Relaxed structures from a DFT study of W on Ir's site at the top of the slip by 1/6[11-2] on (111) in Ir (Fm-3m)

They can include metastable forms and reference structures, such as a clean host or a free molecule. Learned potentials proposed many of the starting structures, and made any amorphous part.

A guest at one site (Ir119W), relaxed in r2SCAN with the slip held:
120
Lattice="8.1569 -4.7094 0 0 9.4187 0 -0.571 1.2401 22.2693" pbc="T T T"
Ir 5.439 -1.57 1.073
Ir 1.36 0.785 1.075
Ir 4.077 0.785 1.076
Ir 6.797 0.784 1.073
Ir -0.003 3.141 1.078
Ir 2.719 3.139 1.074
Ir 5.44 3.141 1.078
Ir 1.36 5.495 1.073
Ir 4.078 5.494 1.073
Ir 6.798 5.494 1.073
Ir 0 7.849 1.073
Ir 2.719 7.846 1.078
Ir 4.078 -0.783 3.293
Ir 6.798 -0.786 3.294
Ir 0.001 1.571 3.292
Ir 2.719 1.57 3.302
Ir 5.436 1.57 3.292
Ir 1.361 3.924 3.293
Ir 4.077 3.923 3.293
Ir 6.796 3.923 3.293
Ir 0 6.279 3.293
Ir 2.719 6.28 3.294
Ir 5.438 6.28 3.292
Ir 1.361 8.635 3.292
Ir 6.801 -2.358 5.517
Ir 2.72 0.003 5.522
Ir 5.449 -0.005 5.497
Ir 1.363 2.354 5.523
Ir 4.077 2.354 5.524
Ir 6.794 2.351 5.517
Ir 0.003 4.709 5.517
Ir 2.72 4.723 5.497
Ir 5.434 4.709 5.517
Ir 1.359 7.069 5.518
Ir 4.08 7.067 5.517
Ir -0.016 9.409 5.487
Ir 5.44 -1.567 7.733
Ir 6.795 0.781 7.733
Ir -0.005 3.145 7.728
Ir 5.441 3.141 7.734
Ir 1.364 5.494 7.734
Ir 4.073 5.493 7.734
Ir 6.8 5.491 7.729
Ir 2.722 7.843 7.728
Ir -0.002 7.852 7.729
Ir 1.375 0.794 7.753
Ir 4.062 0.795 7.765
Ir 2.72 3.121 7.766
Ir 4.073 -0.778 9.94
Ir 6.798 -0.785 9.936
Ir 0.007 1.581 9.918
Ir 5.431 1.575 9.931
Ir 1.361 3.917 9.939
Ir 4.079 3.917 9.933
Ir 6.805 3.928 9.939
Ir -0.001 6.284 9.941
Ir 2.721 6.28 9.936
Ir 5.441 6.275 9.941
Ir 1.371 8.635 9.918
W 2.697 1.555 9.994
Ir 0.799 0.462 12.233
Ir 4.86 -1.9 12.261
Ir 7.581 -1.901 12.262
Ir 3.53 0.442 12.264
Ir 6.225 0.458 12.26
Ir 2.148 2.837 12.263
Ir 4.858 2.804 12.263
Ir 7.582 2.811 12.263
Ir 0.784 5.16 12.261
Ir 3.509 5.162 12.261
Ir 6.224 5.161 12.262
Ir 2.145 7.516 12.262
Ir 7.592 -3.469 14.459
Ir 3.504 -1.125 14.487
Ir 6.223 -1.115 14.466
Ir 2.15 1.242 14.461
Ir 4.868 1.243 14.471
Ir 7.586 1.241 14.467
Ir 0.778 3.598 14.487
Ir 3.51 3.594 14.471
Ir 6.229 3.597 14.468
Ir 2.146 5.947 14.465
Ir 4.869 5.95 14.467
Ir 0.792 8.309 14.46
Ir 6.227 -2.685 16.682
Ir 2.146 -0.329 16.683
Ir 4.868 -0.33 16.685
Ir 7.583 -0.329 16.686
Ir 0.789 2.023 16.683
Ir 3.507 2.025 16.682
Ir 6.227 2.027 16.686
Ir 2.148 4.38 16.685
Ir 4.87 4.38 16.687
Ir 7.586 4.38 16.683
Ir 0.788 6.736 16.682
Ir 3.506 6.732 16.685
Ir 4.867 -1.9 18.906
Ir 7.585 -1.9 18.907
Ir 0.788 0.455 18.905
Ir 3.508 0.455 18.906
Ir 6.227 0.455 18.905
Ir 2.148 2.809 18.902
Ir 4.866 2.81 18.905
Ir 7.586 2.81 18.906
Ir 0.788 5.165 18.906
Ir 3.507 5.166 18.904
Ir 6.227 5.165 18.906
Ir 2.147 7.52 18.907
Ir 7.586 -3.469 21.124
Ir 3.507 -1.114 21.125
Ir 6.227 -1.115 21.124
Ir 2.148 1.241 21.124
Ir 4.866 1.241 21.125
Ir 7.586 1.24 21.124
Ir 0.79 3.595 21.125
Ir 3.506 3.592 21.124
Ir 6.226 3.595 21.125
Ir 2.148 5.949 21.123
Ir 4.867 5.949 21.125
Ir 0.789 8.304 21.125

A guest at one site (Ir119W), relaxed in r2SCAN with the slip held:
120
Lattice="8.1569 -4.7094 0 0 9.4187 0 -0.571 1.2401 22.2693" pbc="T T T"
Ir 5.438 -1.57 1.073
Ir 1.36 0.785 1.079
Ir 4.078 0.786 1.073
Ir 6.797 0.785 1.074
Ir 0 3.139 1.072
Ir 2.719 3.139 1.072
Ir 5.438 3.139 1.075
Ir 1.359 5.495 1.074
Ir 4.078 5.494 1.074
Ir 6.798 5.494 1.072
Ir 0 7.849 1.071
Ir 2.719 7.849 1.072
Ir 4.088 -0.791 3.274
Ir 6.801 -0.787 3.296
Ir 0.002 1.569 3.298
Ir 2.716 1.568 3.3
Ir 5.435 1.567 3.296
Ir 1.36 3.937 3.274
Ir 4.075 3.923 3.297
Ir 6.787 3.919 3.274
Ir 0 6.282 3.297
Ir 2.72 6.283 3.296
Ir 5.44 6.278 3.296
Ir 1.36 8.636 3.299
Ir 6.794 -2.353 5.518
Ir 2.709 0.006 5.53
Ir 5.439 -0.002 5.516
Ir 1.36 2.345 5.531
Ir 4.083 2.356 5.516
Ir 6.795 2.355 5.517
Ir 0.003 4.71 5.518
Ir 2.717 4.711 5.516
Ir 5.437 4.708 5.516
Ir 1.36 7.061 5.518
Ir 4.08 7.066 5.517
Ir 0.008 9.422 5.524
Ir 5.436 -1.568 7.732
Ir 4.053 0.783 7.736
Ir 6.798 0.786 7.733
Ir 0.008 3.123 7.734
Ir 2.706 3.118 7.735
Ir 5.438 3.14 7.73
Ir 1.359 5.492 7.733
Ir 4.079 5.494 7.733
Ir 6.821 5.493 7.731
Ir 0.011 7.869 7.731
Ir 2.708 7.865 7.735
W 1.368 0.79 7.771
Ir 4.08 -0.79 9.944
Ir 6.791 -0.783 9.936
Ir -0.006 1.554 9.932
Ir 2.739 1.581 9.942
Ir 5.445 1.571 9.933
Ir 1.356 3.928 9.943
Ir 4.083 3.93 9.933
Ir 6.794 3.923 9.939
Ir 0.004 6.275 9.934
Ir 2.718 6.274 9.936
Ir 5.436 6.285 9.934
Ir 1.343 8.635 9.931
Ir 4.867 -1.9 12.264
Ir 7.585 -1.886 12.279
Ir 0.789 0.456 12.258
Ir 3.505 0.452 12.264
Ir 6.224 0.457 12.26
Ir 2.144 2.81 12.263
Ir 4.864 2.807 12.262
Ir 7.587 2.81 12.258
Ir 0.788 5.164 12.264
Ir 3.508 5.162 12.26
Ir 6.226 5.167 12.257
Ir 2.16 7.511 12.279
Ir 7.587 -3.47 14.464
Ir 3.51 -1.116 14.477
Ir 6.226 -1.115 14.467
Ir 2.146 1.239 14.465
Ir 4.866 1.241 14.466
Ir 7.585 1.242 14.466
Ir 0.788 3.597 14.476
Ir 3.508 3.594 14.467
Ir 6.228 3.596 14.467
Ir 2.148 5.95 14.466
Ir 4.868 5.947 14.466
Ir 0.787 8.305 14.464
Ir 6.226 -2.685 16.683
Ir 2.148 -0.33 16.685
Ir 4.868 -0.329 16.684
Ir 7.586 -0.329 16.684
Ir 0.789 2.024 16.682
Ir 3.507 2.025 16.683
Ir 6.226 2.025 16.684
Ir 2.148 4.38 16.682
Ir 4.867 4.379 16.684
Ir 7.586 4.38 16.683
Ir 0.788 6.735 16.684
Ir 3.507 6.733 16.684
Ir 4.867 -1.899 18.905
Ir 7.586 -1.9 18.905
Ir 0.788 0.457 18.904
Ir 3.506 0.456 18.905
Ir 6.227 0.456 18.905
Ir 2.147 2.808 18.905
Ir 4.866 2.81 18.905
Ir 7.586 2.81 18.905
Ir 0.789 5.164 18.904
Ir 3.508 5.164 18.905
Ir 6.226 5.164 18.904
Ir 2.148 7.519 18.906
Ir 7.587 -3.469 21.123
Ir 3.508 -1.114 21.122
Ir 6.225 -1.114 21.126
Ir 2.147 1.24 21.125
Ir 4.867 1.24 21.123
Ir 7.586 1.241 21.122
Ir 0.789 3.595 21.124
Ir 3.509 3.595 21.127
Ir 6.226 3.595 21.123
Ir 2.148 5.95 21.122
Ir 4.867 5.949 21.123
Ir 0.789 8.302 21.126

A guest at one site (Ir119W), relaxed in r2SCAN with the slip held:
120
Lattice="8.1569 -4.7094 0 0 9.4187 0 -0.571 1.2401 22.2693" pbc="T T T"
Ir 5.441 -1.572 1.076
Ir 1.36 0.787 1.078
Ir 4.09 0.778 1.052
Ir 6.8 0.784 1.077
Ir 0.002 3.139 1.077
Ir 2.717 3.138 1.078
Ir 5.435 3.137 1.076
Ir 1.359 5.508 1.052
Ir 4.075 5.493 1.077
Ir 6.785 5.487 1.054
Ir -0.001 7.853 1.076
Ir 2.72 7.852 1.077
Ir 4.081 -0.783 3.295
Ir 6.793 -0.782 3.294
Ir 0.008 1.574 3.307
Ir 2.71 1.574 3.307
Ir 5.438 1.568 3.296
Ir 1.359 3.915 3.307
Ir 4.083 3.926 3.294
Ir 6.795 3.926 3.296
Ir 0.003 6.28 3.296
Ir 2.716 6.28 3.296
Ir 5.438 6.277 3.296
Ir 1.36 8.629 3.294
Ir 6.817 -2.355 5.517
Ir 2.71 0.018 5.518
Ir 5.439 0 5.516
W 1.359 2.354 5.512
Ir 4.059 2.354 5.519
Ir 6.798 2.354 5.518
Ir 0.011 4.692 5.517
Ir 2.709 4.694 5.517
Ir 5.437 4.709 5.516
Ir 1.36 7.065 5.516
Ir 4.078 7.064 5.517
Ir 0.009 9.436 5.517
Ir 5.438 -1.567 7.733
Ir 1.359 0.795 7.724
Ir 4.083 0.783 7.734
Ir 6.797 0.782 7.734
Ir 0.01 3.133 7.723
Ir 2.707 3.133 7.72
Ir 5.438 3.142 7.733
Ir 1.36 5.499 7.734
Ir 4.081 5.493 7.733
Ir 6.793 5.493 7.735
Ir 0.002 7.848 7.733
Ir 2.717 7.85 7.734
Ir 4.073 -0.784 9.937
Ir -0.005 1.568 9.94
Ir 2.72 1.573 9.935
Ir 5.436 1.573 9.939
Ir 1.362 3.923 9.934
Ir 6.801 3.926 9.935
Ir -0.003 6.274 9.936
Ir 2.721 6.276 9.938
Ir 5.44 6.282 9.935
Ir 6.79 -0.776 9.965
Ir 4.086 3.928 9.964
Ir 1.365 8.622 9.964
Ir 4.868 -1.9 12.26
Ir 7.588 -1.899 12.264
Ir 0.79 0.456 12.265
Ir 3.509 0.455 12.263
Ir 6.224 0.455 12.265
Ir 2.147 2.809 12.257
Ir 4.867 2.81 12.269
Ir 7.586 2.81 12.26
Ir 0.789 5.166 12.262
Ir 3.507 5.165 12.269
Ir 6.227 5.165 12.259
Ir 2.145 7.518 12.265
Ir 7.585 -3.469 14.467
Ir 3.507 -1.116 14.466
Ir 6.226 -1.115 14.468
Ir 2.148 1.241 14.467
Ir 4.867 1.24 14.468
Ir 7.585 1.24 14.466
Ir 0.79 3.595 14.464
Ir 3.507 3.594 14.468
Ir 6.227 3.596 14.467
Ir 2.147 5.949 14.467
Ir 4.868 5.95 14.468
Ir 0.788 8.305 14.469
Ir 6.227 -2.684 16.683
Ir 2.148 -0.329 16.684
Ir 4.867 -0.33 16.684
Ir 7.587 -0.33 16.683
Ir 0.788 2.026 16.681
Ir 3.506 2.026 16.684
Ir 6.226 2.025 16.682
Ir 2.147 4.378 16.684
Ir 4.867 4.38 16.683
Ir 7.586 4.38 16.684
Ir 0.789 6.734 16.683
Ir 3.507 6.734 16.682
Ir 4.866 -1.901 18.903
Ir 7.586 -1.899 18.904
Ir 0.789 0.453 18.907
Ir 3.508 0.455 18.903
Ir 6.225 0.456 18.906
Ir 2.147 2.811 18.904
Ir 4.867 2.809 18.903
Ir 7.586 2.811 18.902
Ir 0.789 5.164 18.905
Ir 3.51 5.166 18.907
Ir 6.226 5.164 18.902
Ir 2.148 7.52 18.903
Ir 7.586 -3.469 21.122
Ir 3.507 -1.115 21.124
Ir 6.227 -1.115 21.122
Ir 2.148 1.241 21.121
Ir 4.869 1.239 21.122
Ir 7.586 1.24 21.121
Ir 0.789 3.594 21.128
Ir 3.507 3.595 21.122
Ir 6.226 3.594 21.124
Ir 2.148 5.949 21.122
Ir 4.866 5.949 21.122
Ir 0.789 8.306 21.123

A guest at one site (Ir119W), relaxed in r2SCAN with the slip held:
120
Lattice="8.1569 -4.7094 0 0 9.4187 0 -0.571 1.2401 22.2693" pbc="T T T"
Ir 5.44 -1.569 1.076
Ir 1.368 0.79 1.088
Ir 4.071 0.79 1.088
Ir 6.797 0.783 1.075
Ir -0.005 3.142 1.073
Ir 2.72 3.131 1.088
Ir 5.442 3.141 1.074
Ir 1.362 5.495 1.076
Ir 4.076 5.494 1.075
Ir 6.798 5.492 1.076
Ir 2.719 7.844 1.074
Ir -0.002 7.851 1.076
Ir 4.068 -0.767 3.297
Ir 6.798 -0.785 3.295
Ir 0.02 1.57 3.294
W 2.718 1.568 3.294
Ir 5.418 1.57 3.296
Ir 1.369 3.907 3.295
Ir 4.069 3.907 3.295
Ir 6.798 3.924 3.296
Ir 0 6.28 3.296
Ir 2.719 6.28 3.295
Ir 5.438 6.279 3.296
Ir 1.37 8.651 3.294
Ir 6.798 -2.353 5.517
Ir 2.72 0.008 5.505
Ir 5.442 -0.003 5.518
Ir 4.069 2.35 5.505
Ir 1.368 2.351 5.504
Ir 6.796 2.357 5.517
Ir -0.002 4.708 5.517
Ir 2.719 4.714 5.518
Ir 5.439 4.707 5.517
Ir 1.361 7.064 5.517
Ir 4.076 7.064 5.517
Ir -0.004 9.417 5.519
Ir 5.435 -1.568 7.733
Ir 1.362 0.787 7.731
Ir 4.076 0.785 7.732
Ir 6.794 0.787 7.733
Ir 2.717 3.137 7.731
Ir 1.359 5.491 7.733
Ir 4.079 5.491 7.732
Ir 6.801 5.497 7.733
Ir 0.003 7.85 7.734
Ir -0.013 3.144 7.755
Ir 5.453 3.148 7.755
Ir 2.717 7.836 7.755
Ir 4.079 -0.786 9.942
Ir 6.799 -0.782 9.941
Ir 0 1.567 9.943
Ir 2.719 1.571 9.935
Ir 5.437 1.569 9.942
Ir 1.36 3.925 9.941
Ir 4.077 3.924 9.942
Ir 6.795 3.923 9.94
Ir 0.001 6.279 9.939
Ir 2.721 6.278 9.94
Ir 5.438 6.28 9.939
Ir 1.358 8.636 9.943
Ir 4.867 -1.9 12.264
Ir 7.586 -1.9 12.264
Ir 0.789 0.456 12.264
Ir 3.507 0.456 12.262
Ir 6.227 0.454 12.261
Ir 2.147 2.809 12.259
Ir 4.867 2.81 12.263
Ir 7.586 2.811 12.263
Ir 0.789 5.165 12.263
Ir 3.507 5.166 12.26
Ir 6.227 5.165 12.263
Ir 2.148 7.52 12.265
Ir 7.586 -3.469 14.467
Ir 3.508 -1.114 14.467
Ir 6.227 -1.114 14.467
Ir 2.148 1.241 14.466
Ir 4.866 1.241 14.466
Ir 7.586 1.24 14.465
Ir 0.79 3.595 14.467
Ir 3.506 3.593 14.466
Ir 6.226 3.595 14.467
Ir 2.148 5.949 14.466
Ir 4.867 5.949 14.466
Ir 0.789 8.304 14.467
Ir 6.226 -2.685 16.681
Ir 2.148 -0.332 16.685
Ir 4.868 -0.329 16.681
Ir 7.584 -0.329 16.685
Ir 0.789 2.025 16.683
Ir 3.507 2.025 16.683
Ir 6.226 2.025 16.681
Ir 2.148 4.379 16.683
Ir 4.869 4.38 16.685
Ir 7.585 4.38 16.681
Ir 0.789 6.735 16.681
Ir 3.507 6.734 16.681
Ir 4.867 -1.9 18.904
Ir 7.586 -1.9 18.901
Ir 0.788 0.455 18.902
Ir 3.507 0.456 18.901
Ir 6.228 0.454 18.903
Ir 2.148 2.81 18.909
Ir 4.867 2.81 18.902
Ir 7.586 2.81 18.904
Ir 0.789 5.165 18.902
Ir 3.507 5.164 18.902
Ir 6.225 5.164 18.903
Ir 2.148 7.521 18.903
Ir 7.574 -3.476 21.102
Ir 3.508 -1.11 21.126
Ir 6.229 -1.118 21.125
Ir 2.148 1.242 21.127
Ir 4.879 1.234 21.102
Ir 7.589 1.239 21.126
Ir 0.79 3.594 21.127
Ir 3.506 3.593 21.128
Ir 6.224 3.592 21.125
Ir 4.863 5.948 21.126
Ir 2.148 5.963 21.102
Ir 0.788 8.308 21.125

A guest at one site (Ir119W), relaxed in r2SCAN with the slip held:
120
Lattice="8.1569 -4.7094 0 0 9.4187 0 -0.571 1.2401 22.2693" pbc="T T T"
Ir 5.437 -1.569 1.075
W 1.36 0.785 1.075
Ir 4.058 0.785 1.077
Ir 6.798 0.785 1.075
Ir 0.01 3.123 1.075
Ir 2.709 3.122 1.076
Ir 5.438 3.14 1.076
Ir 1.359 5.494 1.075
Ir 4.078 5.494 1.075
Ir 6.817 5.494 1.075
Ir 0.01 7.867 1.076
Ir 2.709 7.865 1.076
Ir 4.083 -0.787 3.297
Ir 6.795 -0.786 3.294
Ir 0.008 1.564 3.283
Ir 2.712 1.566 3.285
Ir 5.438 1.572 3.295
Ir 1.359 3.929 3.297
Ir 4.081 3.923 3.295
Ir 6.793 3.923 3.297
Ir 0.002 6.279 3.295
Ir 2.717 6.278 3.295
Ir 5.438 6.281 3.295
Ir 1.359 8.643 3.282
Ir 6.786 -2.347 5.538
Ir 2.717 0.001 5.515
Ir 5.435 0.002 5.516
Ir 1.359 2.353 5.515
Ir 4.09 2.361 5.54
Ir 6.801 2.356 5.517
Ir -0.001 4.706 5.516
Ir 2.72 4.706 5.516
Ir 5.441 4.712 5.517
Ir 1.36 7.05 5.539
Ir 4.075 7.065 5.516
Ir 0.001 9.42 5.514
Ir 5.436 -1.569 7.736
Ir 1.359 0.785 7.73
Ir 4.079 0.785 7.737
Ir 6.797 0.785 7.735
Ir 0 3.139 7.737
Ir 2.719 3.139 7.737
Ir 5.44 3.141 7.736
Ir 1.36 5.492 7.736
Ir 4.078 5.494 7.735
Ir 6.798 5.494 7.736
Ir 0 7.849 7.737
Ir 2.719 7.849 7.737
Ir 4.078 -0.788 9.938
Ir 6.797 -0.785 9.941
Ir 0.001 1.569 9.937
Ir 2.718 1.57 9.939
Ir 5.438 1.571 9.941
Ir 1.357 3.925 9.937
Ir 4.079 3.924 9.941
Ir 6.798 3.925 9.937
Ir 0.001 6.279 9.941
Ir 2.719 6.279 9.941
Ir 5.439 6.28 9.94
Ir 1.359 8.634 9.938
Ir 4.868 -1.901 12.262
Ir 7.587 -1.899 12.261
Ir 0.788 0.456 12.26
Ir 3.507 0.457 12.262
Ir 6.226 0.455 12.262
Ir 2.149 2.809 12.263
Ir 4.866 2.81 12.263
Ir 7.586 2.81 12.261
Ir 0.788 5.165 12.261
Ir 3.506 5.163 12.262
Ir 6.226 5.165 12.26
Ir 2.149 7.52 12.262
Ir 7.586 -3.469 14.465
Ir 3.508 -1.114 14.464
Ir 6.224 -1.114 14.468
Ir 2.147 1.241 14.467
Ir 4.867 1.24 14.465
Ir 7.586 1.24 14.464
Ir 0.789 3.595 14.466
Ir 3.511 3.596 14.47
Ir 6.226 3.595 14.464
Ir 2.148 5.95 14.464
Ir 4.866 5.949 14.464
Ir 0.788 8.302 14.467
Ir 6.227 -2.684 16.679
Ir 2.148 -0.329 16.68
Ir 4.868 -0.33 16.681
Ir 7.587 -0.33 16.68
Ir 0.788 2.025 16.687
Ir 3.507 2.025 16.681
Ir 6.226 2.025 16.682
Ir 2.147 4.379 16.68
Ir 4.866 4.379 16.681
Ir 7.586 4.38 16.679
Ir 0.789 6.736 16.681
Ir 3.507 6.735 16.682
Ir 4.87 -1.903 18.906
Ir 7.587 -1.901 18.907
Ir 3.519 0.449 18.883
Ir 0.788 0.457 18.907
Ir 6.23 0.454 18.906
Ir 2.147 2.809 18.908
Ir 4.864 2.807 18.906
Ir 7.585 2.814 18.906
Ir 0.788 5.179 18.883
Ir 3.503 5.163 18.906
Ir 6.215 5.158 18.882
Ir 2.149 7.523 18.906
Ir 7.595 -3.465 21.137
Ir 3.509 -1.113 21.125
Ir 6.222 -1.112 21.123
Ir 2.139 1.245 21.137
Ir 4.866 1.238 21.125
Ir 7.588 1.24 21.125
Ir 0.789 3.586 21.137
Ir 3.512 3.597 21.123
Ir 6.225 3.597 21.125
Ir 2.145 5.95 21.125
Ir 4.867 5.948 21.125
Ir 0.789 8.3 21.124
